Relaxed crystal structures

Sr2RhCu (R3m), relaxed in r2SCAN+rVV10:
{"group": "R3m", "cell": {"a": 4.242, "c": 23.532}, "sites": [["Sr", "3a", 0, 0, 0], ["Sr", "3a", 0, 0, 0.1675], ["Rh", "3a", 0, 0, 0.4169], ["Cu", "3a", 0, 0, 0.7506]]}

HfRhCu2 (I4/mmm), relaxed in r2SCAN+rVV10:
{"group": "I4/mmm", "cell": {"a": 3.71, "c": 8.169}, "sites": [["Hf", "2a", 0, 0, 0], ["Rh", "2b", 0, 0, 0.5], ["Cu", "4d", 0, 0.5, 0.25]]}

HfRhCu2 (F-43m), relaxed in r2SCAN+rVV10:
{"group": "F-43m", "cell": {"a": 6.132}, "sites": [["Hf", "4a", 0, 0, 0], ["Cu", "4b", 0.5, 0.5, 0.5], ["Rh", "4c", 0.25, 0.25, 0.25], ["Cu", "4d", 0.75, 0.75, 0.75]]}

Ba2NiRh (R3m), relaxed in r2SCAN+rVV10:
{"group": "R3m", "cell": {"a": 4.261, "c": 25.181}, "sites": [["Ba", "3a", 0, 0, 0], ["Ba", "3a", 0, 0, 0.1621], ["Ni", "3a", 0, 0, 0.4142], ["Rh", "3a", 0, 0, 0.7478]]}

La2RhSi (Amm2), relaxed in r2SCAN+rVV10:
{"group": "Amm2", "cell": {"a": 4.262, "b": 4.481, "c": 10.35}, "sites": [["La", "2a", 0, 0, 0], ["La", "2b", 0.5, 0, 0.2895], ["Rh", "2a", 0, 0, 0.7175], ["Si", "2b", 0.5, 0, 0.5893]]}

La2RhSi (R3m), relaxed in r2SCAN+rVV10:
{"group": "R3m", "cell": {"a": 4.254, "c": 22.265}, "sites": [["La", "3a", 0, 0, 0], ["La", "3a", 0, 0, 0.1678], ["Rh", "3a", 0, 0, 0.4114], ["Si", "3a", 0, 0, 0.7546]]}
